Relaxed surfaces of Dy2Ga2CuO7 (Pnnm)

Miller indices refer to the conventional cell with roughly a = 6.1 Å, b = 27.6 Å, c = 3.5 Å. A slab's termination, or an adsorbate's site, needn't be the most stable one. Unless it was free, the lattice is the bulk crystal's, which may come from another functional.

A (101) slab with H2O added as an adsorbate (12 Cu, 24 Dy, 24 Ga, 2 H and 85 O atoms), relaxed in r2SCAN with the first 42 atoms held:
147
Lattice="7.0309 0 0 0 27.4115 0 0 0 24.5681" pbc="T T F"
O 1.789 5.085 6.416
O 5.179 5.103 6.43
O 1.671 8.593 6.419
O 5.297 8.611 6.405
Ga 1.73 6.838 6.803
Ga 5.237 6.859 6.803
O 3.56 16.645 7.408
O 0.044 24.475 7.412
O 0.061 0.711 7.533
Dy 3.49 4.004 7.49
Dy 7.002 4.247 7.515
Dy 3.487 9.46 7.509
Dy 7.005 9.666 7.486
O 3.574 12.994 7.532
O 6.888 16.691 7.571
O 3.373 24.433 7.574
O 6.995 6.736 7.698
O 3.479 6.98 7.701
O 3.428 0.82 7.805
O 6.945 12.901 7.805
Cu 6.958 14.839 7.839
Ga 3.561 14.872 7.762
Ga 0.047 26.247 7.766
Cu 3.442 26.286 7.841
Cu 1.764 12.603 8.244
Cu 5.285 1.099 8.255
O 1.661 2.958 8.342
O 5.186 10.746 8.331
O 5.305 3.05 8.372
O 1.781 10.65 8.361
Ga 1.697 1.069 8.49
Ga 5.214 12.636 8.481
Dy 1.705 17.371 8.487
Dy 5.242 17.866 8.49
Dy 1.728 23.257 8.496
Dy 5.221 23.748 8.491
O 5.21 14.646 8.6
O 1.844 14.78 8.605
O 5.36 26.345 8.611
O 1.696 26.474 8.607
O 5.236 20.22 8.722
O 1.721 20.905 8.724
O 3.283 18.651 9.434
O 6.8 22.476 9.436
O 3.373 4.939 9.469
O 6.888 8.764 9.478
Ga 6.992 20.549 9.462
Ga 3.475 20.566 9.458
O 0.095 4.957 9.574
O 3.61 8.755 9.571
O 0.115 18.63 9.608
O 3.637 22.483 9.599
Ga 3.478 6.854 9.676
Ga 6.995 6.861 9.679
O 5.128 16.723 10.445
O 5.286 0.894 10.527
O 1.578 1.011 10.47
O 5.23 6.618 10.519
O 1.717 7.085 10.523
O 5.092 12.701 10.464
O 1.764 12.816 10.529
O 1.785 16.6 10.55
O 1.634 24.382 10.475
Dy 1.726 3.711 10.555
Dy 5.25 4.123 10.565
Dy 1.735 9.608 10.563
Dy 5.241 10.012 10.551
Ga 1.767 14.736 10.579
Cu 5.113 14.805 10.554
O 5.283 24.514 10.57
Cu 1.627 26.301 10.567
Ga 5.271 26.378 10.582
Ga 6.929 1.043 11.476
Cu 3.577 1.116 11.507
O 6.913 2.908 11.531
O 3.398 10.808 11.502
Cu 0.053 12.613 11.51
Ga 3.411 12.677 11.491
O 3.412 14.595 11.547
Dy 6.967 17.395 11.511
Dy 3.445 17.813 11.499
O 3.452 20.352 11.544
O 6.99 20.805 11.539
Dy 6.956 23.288 11.52
Dy 3.464 23.643 11.534
O 6.93 26.524 11.532
O 3.565 3.037 11.615
O 0.045 10.688 11.613
O 0.086 14.715 11.606
O 3.599 26.458 11.611
Ga 1.697 20.552 12.394
Ga 5.217 20.568 12.394
O 1.554 4.936 12.457
O 5.065 8.787 12.454
O 1.569 18.64 12.49
O 5.331 18.667 12.531
O 5.102 22.448 12.545
O 5.407 4.957 12.63
Ga 1.706 6.858 12.606
Ga 5.218 6.88 12.608
O 1.896 8.772 12.631
O 1.795 22.474 12.629
O 3.458 6.518 13.346
O 6.976 7.194 13.349
O 3.488 0.959 13.471
O 6.842 1.028 13.453
O 3.334 12.603 13.457
O 7.003 12.768 13.469
Dy 6.999 3.711 13.578
Dy 3.454 4.178 13.572
Dy 6.968 9.558 13.58
Dy 3.47 10.059 13.58
Ga 6.983 14.789 13.588
Ga 3.46 26.363 13.587
O 6.989 16.678 13.745
O 3.439 16.787 13.711
O 6.912 24.402 13.67
O 3.518 24.484 13.714
Cu 6.951 26.33 13.702
Cu 3.431 14.834 13.836
Cu 5.254 12.559 14.224
O 5.257 14.477 14.25
Cu 1.74 1.143 14.263
Ga 5.137 1.207 14.305
Ga 1.622 12.551 14.299
O 1.758 26.621 14.33
O 1.708 20.385 14.353
O 5.214 20.556 14.392
O 1.804 2.995 14.498
O 5.321 10.709 14.508
O 1.61 14.435 14.515
Dy 1.698 17.921 14.562
Dy 5.211 17.878 14.575
Dy 1.688 23.456 14.583
O 5.093 26.755 14.609
O 5.152 2.971 14.663
O 1.615 10.774 14.664
Dy 5.218 23.212 14.661
Ga 7.001 20.533 15.261
Ga 3.43 20.56 15.271
O 0.029 22.287 15.604
O 3.373 22.314 15.635
O 3.478 18.812 15.696
O 6.954 18.791 15.704
H 5.211 25.793 15.734
O 5.311 24.924 16.282
H 4.869 25.026 17.126

A (101) slab with H2O added as an adsorbate (12 Cu, 24 Dy, 24 Ga, 2 H and 85 O atoms), relaxed in r2SCAN with the first 42 atoms held:
147
Lattice="7.0309 0 0 0 27.4115 0 0 0 24.5681" pbc="T T F"
O 1.789 5.085 6.416
O 5.179 5.103 6.43
O 1.671 8.593 6.419
O 5.297 8.611 6.405
Ga 1.73 6.838 6.803
Ga 5.237 6.859 6.803
O 3.56 16.645 7.408
O 0.044 24.475 7.412
O 0.061 0.711 7.533
Dy 3.49 4.004 7.49
Dy 7.002 4.247 7.515
Dy 3.487 9.46 7.509
Dy 7.005 9.666 7.486
O 3.574 12.994 7.532
O 6.888 16.691 7.571
O 3.373 24.433 7.574
O 6.995 6.736 7.698
O 3.479 6.98 7.701
O 3.428 0.82 7.805
O 6.945 12.901 7.805
Cu 6.958 14.839 7.839
Ga 3.561 14.872 7.762
Ga 0.047 26.247 7.766
Cu 3.442 26.286 7.841
Cu 1.764 12.603 8.244
Cu 5.285 1.099 8.255
O 1.661 2.958 8.342
O 5.186 10.746 8.331
O 5.305 3.05 8.372
O 1.781 10.65 8.361
Ga 1.697 1.069 8.49
Ga 5.214 12.636 8.481
Dy 1.705 17.371 8.487
Dy 5.242 17.866 8.49
Dy 1.728 23.257 8.496
Dy 5.221 23.748 8.491
O 5.21 14.646 8.6
O 1.844 14.78 8.605
O 5.36 26.345 8.611
O 1.696 26.474 8.607
O 5.236 20.22 8.722
O 1.721 20.905 8.724
O 0.156 18.689 9.425
O 3.674 22.429 9.42
O 3.391 4.933 9.472
O 6.904 8.764 9.479
Ga 3.474 20.511 9.456
Ga 6.99 20.611 9.459
O 0.115 4.953 9.578
O 3.633 8.752 9.574
O 3.326 18.588 9.615
O 6.842 22.538 9.619
Ga 3.495 6.842 9.677
Ga 7.008 6.855 9.68
O 5.331 0.887 10.525
O 1.605 0.995 10.47
O 5.246 6.611 10.524
O 1.734 7.086 10.521
O 5.118 12.709 10.462
O 1.82 12.828 10.518
O 5.361 16.723 10.466
O 1.85 24.398 10.464
Dy 1.74 3.688 10.56
Dy 5.277 4.098 10.57
Dy 1.761 9.593 10.562
Dy 5.256 10.015 10.552
Ga 1.711 14.748 10.555
Cu 5.375 14.806 10.557
O 1.599 16.606 10.568
O 5.105 24.519 10.56
Cu 1.868 26.317 10.567
Ga 5.218 26.381 10.556
O 3.423 14.745 11.448
O 6.933 26.368 11.426
Ga 6.977 0.954 11.467
O 6.938 2.858 11.52
O 3.42 10.841 11.526
Ga 3.462 12.741 11.457
Dy 7.007 17.899 11.488
O 7.001 20.329 11.545
O 3.477 20.802 11.548
Dy 3.502 23.226 11.473
Cu 3.662 1.155 11.572
O 3.588 3.058 11.629
O 0.076 10.645 11.619
Cu 0.149 12.546 11.558
O 0.08 14.528 11.615
Dy 3.505 17.308 11.569
Dy 7.009 23.846 11.553
O 3.597 26.586 11.62
O 5.091 8.776 12.449
Ga 1.725 20.571 12.379
Ga 5.243 20.555 12.393
O 1.571 4.92 12.463
O 1.877 18.661 12.521
O 1.593 22.489 12.549
O 5.399 22.467 12.508
O 5.444 4.94 12.641
Ga 1.728 6.832 12.602
Ga 5.244 6.855 12.601
O 1.925 8.752 12.63
O 5.113 18.656 12.565
O 3.485 6.508 13.344
O 6.999 7.196 13.338
O 6.868 0.991 13.433
O 3.357 12.734 13.427
O 3.499 0.971 13.498
O 7.012 12.721 13.484
Ga 7.021 14.828 13.538
Dy 7.018 3.65 13.568
Dy 3.48 4.157 13.588
Dy 6.997 9.53 13.573
Dy 3.503 10.014 13.56
O 0.007 16.722 13.622
O 3.526 24.39 13.622
Ga 3.491 26.292 13.556
Cu 3.426 14.749 13.835
O 3.453 16.66 13.819
O 6.964 24.458 13.819
Cu 6.964 26.371 13.912
Cu 1.777 1.138 14.266
Ga 5.151 1.15 14.305
Ga 1.637 12.542 14.29
Cu 5.297 12.523 14.261
O 5.325 14.452 14.314
O 1.799 26.62 14.287
O 1.726 20.542 14.354
O 5.243 20.655 14.381
O 1.824 2.99 14.516
O 5.337 10.685 14.518
O 1.587 14.42 14.535
O 5.114 26.682 14.532
O 1.675 10.773 14.645
Dy 1.752 17.92 14.554
Dy 5.267 23.199 14.554
Dy 1.712 23.321 14.559
O 5.185 2.922 14.66
Dy 5.225 17.819 14.674
Ga 3.477 20.597 15.264
Ga 7.011 20.58 15.266
H 5.329 15.249 15.569
O 7 18.828 15.648
O 3.454 22.351 15.65
O 3.491 18.856 15.672
O 0.008 22.325 15.68
O 5.293 16.053 16.226
H 5.894 15.893 16.956

A (101) slab with H2O added as an adsorbate (12 Cu, 24 Dy, 24 Ga, 2 H and 85 O atoms), relaxed in r2SCAN with the first 42 atoms held:
147
Lattice="7.0309 0 0 0 27.4115 0 0 0 24.5681" pbc="T T F"
O 1.789 5.085 6.416
O 5.179 5.103 6.43
O 1.671 8.593 6.419
O 5.297 8.611 6.405
Ga 1.73 6.838 6.803
Ga 5.237 6.859 6.803
O 3.56 16.645 7.408
O 0.044 24.475 7.412
O 0.061 0.711 7.533
Dy 3.49 4.004 7.49
Dy 7.002 4.247 7.515
Dy 3.487 9.46 7.509
Dy 7.005 9.666 7.486
O 3.574 12.994 7.532
O 6.888 16.691 7.571
O 3.373 24.433 7.574
O 6.995 6.736 7.698
O 3.479 6.98 7.701
O 3.428 0.82 7.805
O 6.945 12.901 7.805
Cu 6.958 14.839 7.839
Ga 3.561 14.872 7.762
Ga 0.047 26.247 7.766
Cu 3.442 26.286 7.841
Cu 1.764 12.603 8.244
Cu 5.285 1.099 8.255
O 1.661 2.958 8.342
O 5.186 10.746 8.331
O 5.305 3.05 8.372
O 1.781 10.65 8.361
Ga 1.697 1.069 8.49
Ga 5.214 12.636 8.481
Dy 1.705 17.371 8.487
Dy 5.242 17.866 8.49
Dy 1.728 23.257 8.496
Dy 5.221 23.748 8.491
O 5.21 14.646 8.6
O 1.844 14.78 8.605
O 5.36 26.345 8.611
O 1.696 26.474 8.607
O 5.236 20.22 8.722
O 1.721 20.905 8.724
O 3.283 18.65 9.429
O 6.798 22.467 9.421
O 3.361 4.943 9.462
O 6.877 8.758 9.466
Ga 6.995 20.547 9.456
Ga 3.475 20.572 9.457
O 0.067 4.954 9.59
O 3.584 8.756 9.581
O 0.115 18.629 9.61
O 3.634 22.487 9.605
Ga 3.469 6.843 9.674
Ga 6.983 6.856 9.677
O 5.136 16.733 10.449
O 1.537 1.008 10.476
O 5.222 6.632 10.527
O 1.713 7.086 10.524
Dy 5.225 9.998 10.547
O 5.048 12.703 10.47
Cu 5.058 14.82 10.527
O 1.629 24.381 10.454
Cu 1.578 26.3 10.543
O 5.334 0.887 10.557
Dy 1.718 3.716 10.575
Dy 5.202 4.089 10.586
Dy 1.696 9.616 10.557
O 1.814 12.826 10.559
Ga 1.798 14.743 10.593
O 1.78 16.604 10.553
O 5.298 24.512 10.555
Ga 5.31 26.377 10.588
O 0.032 10.835 11.425
Cu 3.554 1.011 11.475
Ga 6.94 1.099 11.529
O 3.546 2.877 11.457
Ga 3.422 12.626 11.543
Cu 0.027 12.71 11.465
O 3.435 14.632 11.549
Dy 6.974 17.406 11.524
Dy 3.445 17.831 11.502
O 3.46 20.334 11.54
O 7.004 20.807 11.54
Dy 6.97 23.28 11.5
Dy 3.464 23.7 11.52
O 6.959 26.484 11.526
O 6.908 2.996 11.663
O 3.395 10.722 11.653
O 0.131 14.7 11.676
O 3.647 26.436 11.657
O 5.39 8.784 12.441
Ga 1.713 20.579 12.398
Ga 5.226 20.56 12.378
O 1.884 4.944 12.463
O 1.574 18.657 12.488
O 5.09 22.438 12.483
O 5.031 4.941 12.631
Ga 1.688 6.852 12.584
Ga 5.255 6.863 12.581
O 1.528 8.775 12.618
O 5.336 18.671 12.559
O 1.814 22.5 12.634
O 6.988 6.531 13.344
O 6.88 0.795 13.426
O 3.485 7.206 13.392
Dy 6.98 10.119 13.532
O 0.03 12.514 13.53
O 3.386 12.865 13.453
O 3.542 1.089 13.563
Dy 3.442 3.593 13.626
Dy 6.993 4.183 13.608
Dy 3.484 9.554 13.596
Ga 7.023 14.803 13.644
O 6.878 24.345 13.632
Cu 6.881 26.25 13.612
Ga 3.539 26.362 13.645
Cu 3.449 14.86 13.709
O 3.443 16.795 13.712
O 3.591 24.457 13.706
O 7.018 16.699 13.76
Cu 1.656 1.028 14.208
Cu 5.208 12.562 14.228
Ga 1.745 12.558 14.331
O 5.334 14.465 14.277
O 1.813 26.492 14.305
Ga 5.273 1.133 14.364
O 1.525 2.87 14.394
O 1.718 20.395 14.354
O 5.232 20.655 14.38
H 3.404 6.225 14.519
O 5.105 10.71 14.491
Dy 5.219 23.146 14.544
O 1.834 10.773 14.65
O 1.586 14.416 14.566
Dy 5.224 17.856 14.591
Dy 1.71 17.963 14.564
Dy 1.706 23.577 14.575
O 5.121 26.694 14.637
O 5.357 2.909 14.662
O 3.254 5.414 15.147
Ga 3.435 20.604 15.266
Ga 7.022 20.588 15.265
O 0.052 22.349 15.603
O 3.368 22.361 15.617
O 6.949 18.839 15.687
O 3.509 18.852 15.675
H 3.768 5.532 15.947

A (101) slab (12 Cu, 24 Dy, 24 Ga and 84 O atoms), relaxed in r2SCAN with the first 42 atoms held:
144
Lattice="7.0309 0 0 0 27.4115 0 0 0 24.5681" pbc="T T F"
O 1.789 5.085 6.416
O 5.179 5.103 6.43
O 1.671 8.593 6.419
O 5.297 8.611 6.405
Ga 1.73 6.838 6.803
Ga 5.237 6.859 6.803
O 3.56 16.645 7.408
O 0.044 24.475 7.412
O 0.061 0.711 7.533
Dy 3.49 4.004 7.49
Dy 7.002 4.247 7.515
Dy 3.487 9.46 7.509
Dy 7.005 9.666 7.486
O 3.574 12.994 7.532
O 6.888 16.691 7.571
O 3.373 24.433 7.574
O 6.995 6.736 7.698
O 3.479 6.98 7.701
O 3.428 0.82 7.805
O 6.945 12.901 7.805
Cu 6.958 14.839 7.839
Ga 3.561 14.872 7.762
Ga 0.047 26.247 7.766
Cu 3.442 26.286 7.841
Cu 1.764 12.603 8.244
Cu 5.285 1.099 8.255
O 1.661 2.958 8.342
O 5.186 10.746 8.331
O 5.305 3.05 8.372
O 1.781 10.65 8.361
Ga 1.697 1.069 8.49
Ga 5.214 12.636 8.481
Dy 1.705 17.371 8.487
Dy 5.242 17.866 8.49
Dy 1.728 23.257 8.496
Dy 5.221 23.748 8.491
O 5.21 14.646 8.6
O 1.844 14.78 8.605
O 5.36 26.345 8.611
O 1.696 26.474 8.607
O 5.236 20.22 8.722
O 1.721 20.905 8.724
O 0.158 18.694 9.42
O 3.674 22.428 9.424
O 3.392 4.935 9.473
O 6.905 8.766 9.481
Ga 3.474 20.509 9.456
Ga 6.99 20.613 9.456
O 0.115 4.955 9.578
O 3.631 8.754 9.575
O 3.327 18.586 9.618
O 6.842 22.537 9.621
Ga 3.494 6.846 9.679
Ga 7.009 6.859 9.682
O 5.332 0.885 10.529
O 1.604 0.989 10.472
O 5.246 6.615 10.526
O 1.734 7.088 10.525
O 5.119 12.717 10.464
O 1.817 12.825 10.52
Ga 1.704 14.741 10.55
O 5.364 16.729 10.464
O 1.848 24.392 10.47
Dy 1.74 3.697 10.562
Dy 5.277 4.106 10.572
Dy 1.762 9.6 10.568
Dy 5.256 10.016 10.557
Cu 5.379 14.804 10.561
O 1.591 16.604 10.558
O 5.106 24.517 10.562
Cu 1.863 26.315 10.57
Ga 5.219 26.38 10.556
O 3.419 14.757 11.425
O 6.934 26.363 11.428
Ga 6.978 0.955 11.469
O 6.939 2.859 11.523
O 3.422 10.85 11.516
Ga 3.462 12.752 11.461
Dy 7.017 17.895 11.473
Dy 3.501 23.225 11.476
Cu 3.66 1.155 11.572
O 3.587 3.057 11.629
O 0.074 10.652 11.624
Cu 0.149 12.554 11.569
O 0.083 14.537 11.613
Dy 3.493 17.277 11.554
O 6.999 20.322 11.551
O 3.482 20.799 11.552
Dy 7.008 23.844 11.557
O 3.598 26.582 11.62
Ga 1.73 20.561 12.389
Ga 5.246 20.558 12.389
O 1.571 4.925 12.464
O 5.086 8.785 12.459
O 1.887 18.651 12.497
O 5.402 22.468 12.498
O 5.444 4.945 12.641
Ga 1.728 6.844 12.608
Ga 5.243 6.866 12.607
O 1.928 8.764 12.638
O 5.115 18.646 12.579
O 1.598 22.476 12.581
O 3.484 6.507 13.344
O 6.999 7.204 13.341
O 6.871 0.982 13.434
O 3.357 12.723 13.428
O 3.499 0.962 13.5
O 7.013 12.746 13.496
Dy 7.02 3.66 13.568
Dy 3.48 4.163 13.586
Dy 6.994 9.548 13.582
Dy 3.503 10.053 13.563
Ga 7.013 14.83 13.551
O 0.024 16.735 13.623
O 3.539 24.385 13.627
Ga 3.498 26.291 13.557
O 3.441 16.667 13.822
O 6.954 24.452 13.825
Cu 3.448 14.75 13.901
Cu 6.961 26.368 13.913
Cu 1.775 1.129 14.262
Ga 5.151 1.152 14.306
Ga 1.636 12.558 14.3
Cu 5.289 12.581 14.254
O 5.317 14.522 14.283
O 1.801 26.601 14.289
O 1.732 20.456 14.367
O 5.247 20.665 14.368
O 1.826 2.982 14.507
O 5.34 10.728 14.503
O 1.602 14.437 14.528
Dy 1.756 17.944 14.549
O 5.115 26.684 14.538
Dy 5.234 17.759 14.571
Dy 5.27 23.172 14.552
Dy 1.717 23.355 14.573
O 5.186 2.922 14.656
O 1.67 10.788 14.652
Ga 3.492 20.565 15.266
Ga 7.007 20.551 15.266
O 6.961 18.794 15.635
O 3.444 22.324 15.636
O 3.542 18.818 15.665
O 0.027 22.3 15.667

A (101) slab with NH3 added as an adsorbate (12 Cu, 24 Dy, 24 Ga, 3 H, 1 N and 84 O atoms), relaxed in r2SCAN with the first 42 atoms held:
148
Lattice="7.0309 0 0 0 27.4115 0 0 0 24.5681" pbc="T T F"
O 1.789 5.085 6.416
O 5.179 5.103 6.43
O 1.671 8.593 6.419
O 5.297 8.611 6.405
Ga 1.73 6.838 6.803
Ga 5.237 6.859 6.803
O 3.56 16.645 7.408
O 0.044 24.475 7.412
O 0.061 0.711 7.533
Dy 3.49 4.004 7.49
Dy 7.002 4.247 7.515
Dy 3.487 9.46 7.509
Dy 7.005 9.666 7.486
O 3.574 12.994 7.532
O 6.888 16.691 7.571
O 3.373 24.433 7.574
O 6.995 6.736 7.698
O 3.479 6.98 7.701
O 3.428 0.82 7.805
O 6.945 12.901 7.805
Cu 6.958 14.839 7.839
Ga 3.561 14.872 7.762
Ga 0.047 26.247 7.766
Cu 3.442 26.286 7.841
Cu 1.764 12.603 8.244
Cu 5.285 1.099 8.255
O 1.661 2.958 8.342
O 5.186 10.746 8.331
O 5.305 3.05 8.372
O 1.781 10.65 8.361
Ga 1.697 1.069 8.49
Ga 5.214 12.636 8.481
Dy 1.705 17.371 8.487
Dy 5.242 17.866 8.49
Dy 1.728 23.257 8.496
Dy 5.221 23.748 8.491
O 5.21 14.646 8.6
O 1.844 14.78 8.605
O 5.36 26.345 8.611
O 1.696 26.474 8.607
O 5.236 20.22 8.722
O 1.721 20.905 8.724
O 3.286 18.647 9.44
O 6.8 22.473 9.434
O 3.374 4.936 9.47
O 6.887 8.761 9.478
Ga 6.992 20.548 9.46
Ga 3.475 20.568 9.461
O 0.094 4.954 9.574
O 3.611 8.752 9.571
O 0.114 18.632 9.61
O 3.633 22.488 9.605
Ga 3.48 6.847 9.676
Ga 6.994 6.855 9.679
O 5.282 0.896 10.533
O 1.58 1.008 10.471
O 5.229 6.613 10.522
O 1.717 7.082 10.521
Dy 5.24 10.006 10.55
O 5.09 12.701 10.463
O 1.769 12.821 10.525
O 5.132 16.725 10.454
O 1.622 24.389 10.459
Dy 1.725 3.705 10.556
Dy 5.25 4.109 10.567
Dy 1.736 9.594 10.56
Ga 1.765 14.743 10.58
Cu 5.119 14.807 10.555
O 1.776 16.605 10.56
O 5.294 24.516 10.559
Cu 1.617 26.311 10.569
Ga 5.281 26.383 10.58
Ga 6.93 1.033 11.49
Cu 3.572 1.106 11.507
O 6.914 2.9 11.518
O 3.396 10.805 11.515
Cu 0.062 12.604 11.507
Ga 3.411 12.674 11.486
O 3.414 14.598 11.548
Dy 6.957 17.42 11.529
Dy 3.451 17.819 11.514
O 3.452 20.345 11.542
O 6.989 20.807 11.541
Dy 6.959 23.3 11.502
Dy 3.455 23.692 11.512
O 6.931 26.525 11.534
O 3.562 3.029 11.616
O 0.048 10.679 11.607
O 0.088 14.698 11.614
O 3.6 26.427 11.599
O 5.067 8.776 12.448
Ga 5.217 20.549 12.39
Ga 1.699 20.574 12.385
O 1.549 4.924 12.463
O 1.572 18.663 12.497
O 5.089 22.449 12.502
O 5.41 4.942 12.636
Ga 1.704 6.838 12.607
Ga 5.219 6.861 12.606
O 1.895 8.756 12.626
O 5.323 18.664 12.567
O 1.801 22.494 12.604
O 3.459 6.512 13.349
O 6.975 7.192 13.345
O 3.481 0.945 13.471
O 6.85 1.066 13.465
O 3.333 12.64 13.458
O 7.011 12.744 13.462
Dy 6.991 3.666 13.583
Dy 3.452 4.156 13.579
Dy 6.97 9.54 13.57
Dy 3.473 10.022 13.575
Ga 6.998 14.775 13.588
Ga 3.485 26.35 13.58
O 3.407 16.761 13.735
O 6.892 24.377 13.691
O 3.527 24.465 13.718
Cu 3.408 14.812 13.79
O 7.006 16.664 13.756
Cu 6.92 26.322 13.809
Cu 1.733 1.125 14.235
Cu 5.26 12.528 14.207
Ga 5.131 1.17 14.312
Ga 1.623 12.53 14.306
O 5.267 14.441 14.259
O 1.752 26.588 14.269
O 1.695 20.455 14.352
O 5.21 20.669 14.389
O 1.806 2.979 14.501
O 5.319 10.687 14.508
O 5.116 26.709 14.546
O 1.596 14.406 14.561
Dy 1.685 17.959 14.551
Dy 5.205 23.172 14.555
Dy 1.685 23.448 14.574
O 5.137 2.942 14.665
O 1.627 10.756 14.663
Dy 5.195 17.803 14.682
Ga 3.428 20.603 15.266
Ga 6.986 20.58 15.267
O 0.003 22.337 15.638
O 6.947 18.839 15.696
O 3.463 18.857 15.683
O 3.379 22.356 15.652
H 5.246 15.256 15.95
N 5.244 16.114 16.52
H 4.445 16.088 17.143
H 6.072 16.118 17.103

A (101) slab with NH3 added as an adsorbate (12 Cu, 24 Dy, 24 Ga, 3 H, 1 N and 84 O atoms), relaxed in r2SCAN with the first 42 atoms held:
148
Lattice="7.0309 0 0 0 27.4115 0 0 0 24.5681" pbc="T T F"
O 1.789 5.085 6.416
O 5.179 5.103 6.43
O 1.671 8.593 6.419
O 5.297 8.611 6.405
Ga 1.73 6.838 6.803
Ga 5.237 6.859 6.803
O 3.56 16.645 7.408
O 0.044 24.475 7.412
O 0.061 0.711 7.533
Dy 3.49 4.004 7.49
Dy 7.002 4.247 7.515
Dy 3.487 9.46 7.509
Dy 7.005 9.666 7.486
O 3.574 12.994 7.532
O 6.888 16.691 7.571
O 3.373 24.433 7.574
O 6.995 6.736 7.698
O 3.479 6.98 7.701
O 3.428 0.82 7.805
O 6.945 12.901 7.805
Cu 6.958 14.839 7.839
Ga 3.561 14.872 7.762
Ga 0.047 26.247 7.766
Cu 3.442 26.286 7.841
Cu 1.764 12.603 8.244
Cu 5.285 1.099 8.255
O 1.661 2.958 8.342
O 5.186 10.746 8.331
O 5.305 3.05 8.372
O 1.781 10.65 8.361
Ga 1.697 1.069 8.49
Ga 5.214 12.636 8.481
Dy 1.705 17.371 8.487
Dy 5.242 17.866 8.49
Dy 1.728 23.257 8.496
Dy 5.221 23.748 8.491
O 5.21 14.646 8.6
O 1.844 14.78 8.605
O 5.36 26.345 8.611
O 1.696 26.474 8.607
O 5.236 20.22 8.722
O 1.721 20.905 8.724
O 3.284 18.647 9.436
O 6.799 22.471 9.434
O 3.374 4.937 9.469
O 6.886 8.761 9.477
Ga 3.476 20.572 9.462
Ga 6.991 20.551 9.459
O 0.092 4.955 9.573
O 3.611 8.751 9.57
O 0.119 18.634 9.607
O 3.632 22.492 9.612
Ga 3.48 6.846 9.676
Ga 6.993 6.854 9.679
O 5.279 0.893 10.537
O 1.578 1.002 10.472
O 5.229 6.615 10.523
O 1.717 7.083 10.519
Dy 5.241 10.004 10.548
O 5.093 12.7 10.462
O 1.768 12.816 10.524
O 5.14 16.735 10.463
O 1.613 24.395 10.453
Dy 1.724 3.707 10.557
Dy 5.249 4.106 10.567
Dy 1.736 9.59 10.561
Ga 1.764 14.739 10.578
Cu 5.128 14.815 10.559
O 1.777 16.604 10.56
O 5.3 24.518 10.555
Cu 1.601 26.315 10.564
Ga 5.282 26.384 10.585
Ga 6.927 1.033 11.497
Cu 3.565 1.1 11.51
O 6.914 2.901 11.51
O 3.397 10.803 11.513
Cu 0.059 12.599 11.499
Ga 3.415 12.671 11.479
O 3.414 14.596 11.538
Dy 6.979 17.436 11.527
Dy 3.438 17.824 11.511
O 3.469 20.325 11.539
O 6.97 20.792 11.543
Dy 6.961 23.303 11.5
Dy 3.451 23.722 11.514
O 6.928 26.525 11.548
O 3.559 3.024 11.616
O 0.048 10.676 11.607
O 0.085 14.693 11.608
O 3.599 26.406 11.608
O 5.066 8.776 12.449
Ga 1.698 20.549 12.39
Ga 5.212 20.574 12.381
O 1.548 4.924 12.46
O 1.577 18.665 12.527
O 1.814 22.457 12.549
O 5.084 22.477 12.506
O 5.41 4.94 12.635
Ga 1.704 6.836 12.606
Ga 5.218 6.857 12.605
O 1.894 8.755 12.625
O 5.321 18.66 12.579
O 3.46 6.514 13.349
O 6.973 7.192 13.342
O 3.487 0.944 13.471
O 6.849 1.093 13.464
O 3.334 12.643 13.451
O 6.992 12.747 13.455
Dy 6.986 3.659 13.584
Dy 3.452 4.156 13.582
Dy 6.967 9.535 13.568
Dy 3.479 10.017 13.572
Ga 6.978 14.766 13.584
Ga 3.469 26.34 13.59
O 3.417 16.745 13.718
O 7.012 16.653 13.744
O 6.946 24.346 13.71
O 3.482 24.45 13.743
Cu 3.427 14.8 13.78
Cu 6.942 26.3 13.837
Cu 1.738 1.148 14.231
Cu 5.254 12.55 14.245
Ga 5.136 1.162 14.305
Ga 1.615 12.511 14.279
O 5.267 14.479 14.301
O 1.744 26.636 14.26
O 1.702 20.535 14.389
O 5.218 20.68 14.357
O 1.805 2.998 14.51
O 5.319 10.7 14.506
O 5.122 26.69 14.524
O 1.591 14.377 14.551
Dy 5.213 17.78 14.561
Dy 5.212 23.205 14.563
Dy 1.695 23.281 14.572
O 5.132 2.937 14.667
O 1.625 10.746 14.653
Dy 1.704 17.91 14.66
Ga 3.471 20.591 15.272
Ga 6.96 20.568 15.274
O 3.526 18.842 15.657
O 6.905 18.823 15.673
O 3.433 22.335 15.694
O 6.995 22.317 15.682
H 1.678 15.397 16.104
N 1.704 16.306 16.586
H 2.526 16.341 17.176
H 0.902 16.368 17.201
